Relaxed structures from a DFT study of these cases:
- the reaction Hthd → C11H19O2* + H* (by C-H scission; Hthd = 2,2,6,6-tetramethyl-3,5-heptanedione (enol)) on bare Cu(111)
- the reaction Hthd → thd* + H* (by O-H scission; Hthd = 2,2,6,6-tetramethyl-3,5-heptanedione (enol)) on bare Cu(111)
- 2,2,6,6-tetramethyl-3,5-heptanedione (enol) adsorbed on bare Cu(111)

They can include metastable forms and reference structures, such as a clean host or a free molecule. Learned potentials proposed many of the starting structures, and made any amorphous part.

A slab (C11Cu108H20O2), relaxed in r2SCAN+rVV10 with the first 54 atoms held:
141
Lattice="13.0813 0 0 -6.5407 11.3288 0 0 0 30" pbc="T T F"
Cu 2.907 0 6
Cu 7.267 0 6
Cu 11.628 0 6
Cu 0.727 1.259 6
Cu 5.087 1.259 6
Cu 9.448 1.259 6
Cu -1.454 2.518 6
Cu 2.907 2.518 6
Cu 7.267 2.518 6
Cu 0.727 3.776 6
Cu 5.087 3.776 6
Cu 9.448 3.776 6
Cu -1.454 5.035 6
Cu 2.907 5.035 6
Cu 7.267 5.035 6
Cu -3.634 6.294 6
Cu 0.727 6.294 6
Cu 5.087 6.294 6
Cu -1.454 7.552 6
Cu 2.907 7.552 6
Cu 7.267 7.552 6
Cu -3.634 8.811 6
Cu 0.727 8.811 6
Cu 5.087 8.811 6
Cu -5.814 10.07 6
Cu -1.454 10.07 6
Cu 2.907 10.07 6
Cu 1.454 0 8.056
Cu 5.814 0 8.056
Cu 10.174 0 8.056
Cu -0.727 1.259 8.056
Cu 3.634 1.259 8.056
Cu 7.994 1.259 8.056
Cu 1.454 2.518 8.056
Cu 5.814 2.518 8.056
Cu 10.174 2.518 8.056
Cu -0.727 3.776 8.056
Cu 3.634 3.776 8.056
Cu 7.994 3.776 8.056
Cu -2.907 5.035 8.056
Cu 1.454 5.035 8.056
Cu 5.814 5.035 8.056
Cu -0.727 6.294 8.056
Cu 3.634 6.294 8.056
Cu 7.994 6.294 8.056
Cu -2.907 7.552 8.056
Cu 1.454 7.552 8.056
Cu 5.814 7.552 8.056
Cu -5.087 8.811 8.056
Cu -0.727 8.811 8.056
Cu 3.634 8.811 8.056
Cu -2.907 10.07 8.056
Cu 1.454 10.07 8.056
Cu 5.814 10.07 8.056
Cu 0.004 0.002 10.087
Cu 8.729 0.01 10.147
Cu 2.186 1.258 10.096
Cu 6.537 1.258 10.086
Cu 10.88 1.258 10.122
Cu 0.004 2.514 10.085
Cu 4.359 2.52 10.095
Cu 8.73 2.505 10.144
Cu -2.184 3.79 10.133
Cu 2.184 3.777 10.095
Cu 6.54 3.783 10.09
Cu 0.001 5.028 10.085
Cu 4.359 5.038 10.092
Cu 8.725 5.018 10.116
Cu -2.182 6.294 10.087
Cu 2.159 6.29 10.11
Cu 6.54 6.302 10.092
Cu -0.001 7.544 10.084
Cu -4.363 7.557 10.089
Cu 4.36 7.55 10.089
Cu -2.174 8.793 10.117
Cu 2.186 8.823 10.116
Cu 6.544 8.817 10.091
Cu -4.356 10.072 10.091
Cu -0.004 10.063 10.087
Cu 4.35 10.069 10.112
Cu -2.183 11.327 10.093
Cu 7.193 -0.001 12.099
Cu 0.748 1.251 12.138
Cu 5.056 1.256 12.139
Cu -1.394 2.522 12.101
Cu 2.908 2.514 12.137
Cu 7.192 2.521 12.1
Cu 0.75 3.76 12.123
Cu 5.064 3.782 12.135
Cu 2.905 5.029 12.134
Cu 7.234 5.049 12.118
Cu 5.08 6.29 12.134
Cu 9.423 6.321 12.11
Cu 2.907 7.523 12.119
Cu 7.264 7.556 12.134
Cu -3.639 8.813 12.134
Cu 0.709 8.814 12.104
Cu 5.105 8.788 12.115
Cu -5.801 10.062 12.133
Cu -1.475 10.062 12.136
Cu -3.636 11.324 12.136
Cu 5.148 11.323 12.102
Cu 9.434 1.259 12.241
Cu 9.442 3.842 12.192
Cu -1.432 5.052 12.165
Cu 0.731 6.291 12.179
Cu -1.459 7.554 12.183
Cu 2.904 10.003 12.189
H -0.717 6.308 13.117
O 9.386 2.643 13.862
O 2.954 11.192 13.855
H 7.966 4.76 14.482
H -2.584 4.888 14.541
H 1.644 8.997 14.487
H 4.183 8.998 14.497
C 9.341 2.498 15.133
C 2.899 11.325 15.127
C 7.961 4.514 15.549
C -2.614 4.656 15.61
C 1.654 9.227 15.558
C 4.167 9.236 15.565
C 9.369 1.244 15.757
H 7.077 3.905 15.752
H 0.74 9.776 15.796
H 5.075 9.795 15.802
H -1.679 4.157 15.875
C 2.907 10.029 15.94
C 9.251 3.786 15.955
H 7.875 5.45 16.104
H 1.643 8.278 16.099
H 4.186 8.292 16.115
H -2.67 5.602 16.153
H 9.33 1.241 16.83
C 9.227 3.542 17.464
C 2.901 10.262 17.451
H 8.358 2.956 17.767
H 10.131 3.035 17.808
H 2.003 10.79 17.778
H 3.778 10.826 17.778
H 9.172 4.505 17.975
H 2.92 9.296 17.957

A slab (C11Cu108H20O2), relaxed in r2SCAN+rVV10 with the first 54 atoms held:
141
Lattice="13.0813 0 0 -6.5407 11.3288 0 0 0 30" pbc="T T F"
Cu 2.907 0 6
Cu 7.267 0 6
Cu 11.628 0 6
Cu 0.727 1.259 6
Cu 5.087 1.259 6
Cu 9.448 1.259 6
Cu -1.454 2.518 6
Cu 2.907 2.518 6
Cu 7.267 2.518 6
Cu 0.727 3.776 6
Cu 5.087 3.776 6
Cu 9.448 3.776 6
Cu -1.454 5.035 6
Cu 2.907 5.035 6
Cu 7.267 5.035 6
Cu -3.634 6.294 6
Cu 0.727 6.294 6
Cu 5.087 6.294 6
Cu -1.454 7.552 6
Cu 2.907 7.552 6
Cu 7.267 7.552 6
Cu -3.634 8.811 6
Cu 0.727 8.811 6
Cu 5.087 8.811 6
Cu -5.814 10.07 6
Cu -1.454 10.07 6
Cu 2.907 10.07 6
Cu 1.454 0 8.056
Cu 5.814 0 8.056
Cu 10.174 0 8.056
Cu -0.727 1.259 8.056
Cu 3.634 1.259 8.056
Cu 7.994 1.259 8.056
Cu 1.454 2.518 8.056
Cu 5.814 2.518 8.056
Cu 10.174 2.518 8.056
Cu -0.727 3.776 8.056
Cu 3.634 3.776 8.056
Cu 7.994 3.776 8.056
Cu -2.907 5.035 8.056
Cu 1.454 5.035 8.056
Cu 5.814 5.035 8.056
Cu -0.727 6.294 8.056
Cu 3.634 6.294 8.056
Cu 7.994 6.294 8.056
Cu -2.907 7.552 8.056
Cu 1.454 7.552 8.056
Cu 5.814 7.552 8.056
Cu -5.087 8.811 8.056
Cu -0.727 8.811 8.056
Cu 3.634 8.811 8.056
Cu -2.907 10.07 8.056
Cu 1.454 10.07 8.056
Cu 5.814 10.07 8.056
Cu 13.077 0.002 10.095
Cu 2.176 1.257 10.097
Cu 6.538 1.253 10.091
Cu 10.898 1.256 10.091
Cu 0.001 2.517 10.092
Cu 4.359 2.515 10.091
Cu 8.728 2.534 10.123
Cu 2.183 3.777 10.089
Cu 6.545 3.785 10.104
Cu 10.888 3.779 10.129
Cu -0.011 5.033 10.109
Cu 4.37 5.044 10.107
Cu -2.178 6.293 10.091
Cu 2.186 6.294 10.085
Cu 6.543 6.295 10.064
Cu -0.01 7.549 10.11
Cu 4.369 7.548 10.11
Cu 8.722 7.531 10.132
Cu -2.182 8.805 10.099
Cu 2.179 8.811 10.093
Cu 6.542 8.804 10.103
Cu -4.367 10.068 10.089
Cu -0.003 10.068 10.095
Cu 4.358 10.069 10.095
Cu -2.186 11.325 10.092
Cu 2.174 11.326 10.093
Cu 8.731 5.04 10.166
Cu 2.903 0.009 12.134
Cu 5.077 1.247 12.124
Cu 9.449 1.224 12.116
Cu 0.729 1.251 12.138
Cu 2.896 2.516 12.125
Cu 7.239 2.503 12.113
Cu 11.644 2.487 12.118
Cu 0.735 3.769 12.127
Cu 5.067 3.757 12.119
Cu -1.439 5.022 12.142
Cu 2.908 5.034 12.129
Cu 0.761 6.297 12.111
Cu 2.909 7.554 12.133
Cu 0.731 8.815 12.135
Cu 5.076 8.832 12.133
Cu -3.649 8.855 12.115
Cu -1.455 10.083 12.133
Cu 2.9 10.062 12.136
Cu 7.262 10.072 12.13
Cu 0.724 11.324 12.133
Cu 5.088 11.323 12.136
Cu 9.428 3.732 12.245
Cu 7.236 5.051 12.153
Cu -3.547 6.32 12.226
Cu 5.078 6.297 12.182
Cu -1.447 7.588 12.152
Cu 7.262 7.551 12.161
H 6.523 6.314 13.106
C -2.313 6.185 13.933
H -1.608 5.332 14.051
H -1.685 7.059 14.185
O 9.406 3.793 14.394
H 8.232 7.498 14.546
H 4.411 3.113 14.565
H 8.316 2.7 14.762
C 8.906 4.816 14.971
C -3.306 6.054 15.113
H 5.098 1.612 15.202
O 7.429 2.449 15.173
C -4.097 7.345 15.325
H -3.414 8.197 15.293
C 4.659 2.57 15.483
C 7.626 4.754 15.57
C 6.929 3.566 15.659
H 4.801 5.332 15.775
H 3.727 2.386 16.021
H 7.194 5.646 15.99
H -1.884 4.871 16.286
H 8.485 7.359 16.295
C 5.606 3.397 16.363
C -2.474 5.782 16.396
H -1.797 6.622 16.564
C 4.952 4.741 16.681
H 3.975 4.564 17.133
H -3.122 5.678 17.269
H 5.543 5.325 17.389
H 6.325 1.651 17.453
C 5.889 2.626 17.667
H 4.952 2.479 18.206
H 6.573 3.182 18.312
